Relaxed crystal structures

LaCoC2 (Amm2), relaxed in r2SCAN+rVV10:
{"group": "Amm2", "cell": {"a": 3.92, "b": 4.519, "c": 6.093}, "sites": [["La", "2a", 0, 0, 0], ["Co", "2b", 0.5, 0, 0.6125], ["C", "4e", 0.5, 0.1517, 0.3078]]}

LaReN2 (P4/mmm), relaxed in r2SCAN+rVV10:
{"group": "P4/mmm", "cell": {"a": 3.956, "c": 3.589}, "sites": [["La", "1d", 0.5, 0.5, 0.5], ["Re", "1a", 0, 0, 0], ["N", "2f", 0, 0.5, 0]]}

LaTcN3 (Pm-3m), relaxed in r2SCAN+rVV10:
{"group": "Pm-3m", "cell": {"a": 3.925}, "sites": [["La", "1a", 0, 0, 0], ["Tc", "1b", 0.5, 0.5, 0.5], ["N", "3c", 0, 0.5, 0.5]]}

La2RhN3 (Immm), relaxed in r2SCAN+rVV10:
{"group": "Immm", "cell": {"a": 3.767, "b": 3.693, "c": 13.188}, "sites": [["La", "4i", 0, 0, 0.3493], ["Rh", "2a", 0, 0, 0], ["N", "4i", 0, 0, 0.1652], ["N", "2b", 0.5, 0, 0]]}

La2CoN3 (Immm), relaxed in r2SCAN+rVV10:
{"group": "Immm", "cell": {"a": 3.803, "b": 3.67, "c": 12.588}, "sites": [["La", "4i", 0, 0, 0.3541], ["Co", "2a", 0, 0, 0], ["N", "4i", 0, 0, 0.1552], ["N", "2b", 0.5, 0, 0]]}

LaTcN2 (P4/mmm), relaxed in r2SCAN+rVV10:
{"group": "P4/mmm", "cell": {"a": 3.965, "c": 3.535}, "sites": [["La", "1d", 0.5, 0.5, 0.5], ["Tc", "1a", 0, 0, 0], ["N", "2f", 0, 0.5, 0]]}

LaTcN2 (P4/mmm), relaxed in PBE:
{"group": "P4/mmm", "cell": {"a": 3.979, "c": 3.567}, "sites": [["La", "1d", 0.5, 0.5, 0.5], ["Tc", "1a", 0, 0, 0], ["N", "2f", 0, 0.5, 0]]}

LaRuCN (Pmmm), relaxed in r2SCAN+rVV10:
{"group": "Pmmm", "cell": {"a": 3.908, "b": 4.007, "c": 3.669}, "sites": [["La", "1h", 0.5, 0.5, 0.5], ["Ru", "1a", 0, 0, 0], ["C", "1b", 0.5, 0, 0], ["N", "1e", 0, 0.5, 0]]}

LaCoBN (P4/nmm), relaxed in r2SCAN+rVV10:
{"group": "P4/nmm", "origin": 2, "cell": {"a": 3.712, "c": 7.349}, "sites": [["La", "2c", 0.25, 0.25, 0.6823], ["Co", "2a", 0.75, 0.25, 0], ["B", "2c", 0.25, 0.25, 0.1327], ["N", "2c", 0.25, 0.25, 0.3352]]}

LaPtBC (P4/nmm), relaxed in PBE:
{"group": "P4/nmm", "origin": 2, "cell": {"a": 3.927, "c": 7.967}, "sites": [["La", "2c", 0.25, 0.25, 0.6683], ["Pt", "2a", 0.75, 0.25, 0], ["B", "2c", 0.25, 0.25, 0.153], ["C", "2c", 0.25, 0.25, 0.3399]]}

La2RuON2 (Imm2), relaxed in PBE:
{"group": "Imm2", "cell": {"a": 3.661, "b": 3.813, "c": 13.183}, "sites": [["La", "2a", 0, 0, 0.336], ["La", "2a", 0, 0, 0.63], ["Ru", "2a", 0, 0, -0.0105], ["N", "2a", 0, 0, 0.1527], ["O", "2a", 0, 0, 0.8176], ["N", "2b", 0, 0.5, -0.0163]]}

LaRhC2 (Amm2), relaxed in r2SCAN+rVV10:
{"group": "Amm2", "cell": {"a": 3.803, "b": 4.709, "c": 6.656}, "sites": [["La", "2a", 0, 0, 0], ["Rh", "2b", 0.5, 0, 0.6227], ["C", "4e", 0.5, 0.1423, 0.3156]]}

La2RhN3 (Immm), relaxed in PBE:
{"group": "Immm", "cell": {"a": 3.785, "b": 3.721, "c": 13.252}, "sites": [["La", "4i", 0, 0, 0.3488], ["Rh", "2a", 0, 0, 0], ["N", "4i", 0, 0, 0.1656], ["N", "2b", 0.5, 0, 0]]}
